Relaxed surfaces of BiZnO2Cl (P21/m)

Miller indices refer to the conventional cell with roughly a = 6.5 Å, b = 4.2 Å, c = 7.2 Å, beta = 94.0°. A slab's termination, or an adsorbate's site, needn't be the most stable one. Unless it was free, the lattice is the bulk crystal's, which may come from another functional.

A (100) slab (6 Bi, 6 Cl, 12 O and 6 Zn atoms), relaxed in r2SCAN+rVV10:
30
Lattice="4.1214 0 0 0 7.1151 0 0 0 32.4158" pbc="T T F"
Cl 3.091 5.218 7.426
Bi 3.091 0.869 8.871
Zn 3.091 4.522 9.532
O 1.03 0.847 9.763
O 3.091 2.626 10.105
O 1.03 4.601 10.245
O 3.091 6.475 10.437
Zn 1.03 2.7 10.729
Bi 1.03 6.356 11.39
Cl 1.03 2.174 12.966
Cl 3.091 5.081 13.38
Bi 3.091 0.895 14.956
Zn 3.091 4.522 15.62
O 1.03 0.826 15.909
O 3.091 2.633 16.169
O 1.03 4.58 16.247
O 3.091 6.387 16.506
Zn 1.03 2.69 16.796
Bi 1.03 6.318 17.46
Cl 1.03 2.131 19.035
Cl 3.091 5.038 19.45
Bi 3.091 0.856 21.026
Zn 3.091 4.513 21.686
O 1.03 0.737 21.978
O 3.091 2.611 22.171
O 1.03 4.586 22.311
O 3.091 6.365 22.653
Zn 1.03 2.69 22.883
Bi 1.03 6.343 23.545
Cl 1.03 1.994 24.99

A (100) slab (8 Bi, 8 Cl, 16 O and 8 Zn atoms), relaxed in r2SCAN+rVV10 with the first 16 atoms held:
40
Lattice="4.1214 0 0 0 7.1151 0 0 0 38.5716" pbc="T T F"
Zn 3.091 4.522 15.618
O 1.03 0.825 15.906
O 3.091 2.632 16.158
O 1.03 4.58 16.258
O 3.091 6.387 16.51
Zn 1.03 2.69 16.798
Bi 1.03 6.321 17.462
Cl 1.03 2.148 19.03
Cl 3.091 5.113 19.542
Bi 3.091 0.94 21.109
Zn 3.091 4.571 21.774
O 1.03 0.874 22.061
O 3.091 2.681 22.314
O 1.03 4.629 22.413
O 3.091 6.436 22.666
Zn 1.03 2.738 22.954
Cl 3.091 5.235 7.432
Bi 3.091 0.887 8.877
Zn 3.091 4.539 9.536
O 1.03 0.864 9.771
O 3.091 2.644 10.111
O 1.03 4.617 10.25
O 3.091 6.491 10.444
Zn 1.03 2.716 10.736
Bi 1.03 6.371 11.396
Cl 1.03 2.183 12.971
Cl 3.091 5.084 13.38
Bi 3.091 0.893 14.953
Bi 1.03 6.368 23.618
Cl 1.03 2.177 25.191
Cl 3.091 5.078 25.6
Bi 3.091 0.89 27.175
Zn 3.091 4.544 27.836
O 1.03 0.77 28.128
O 3.091 2.644 28.321
O 1.03 4.617 28.461
O 3.091 6.397 28.801
Zn 1.03 2.721 29.035
Bi 1.03 6.374 29.694
Cl 1.03 2.025 31.14
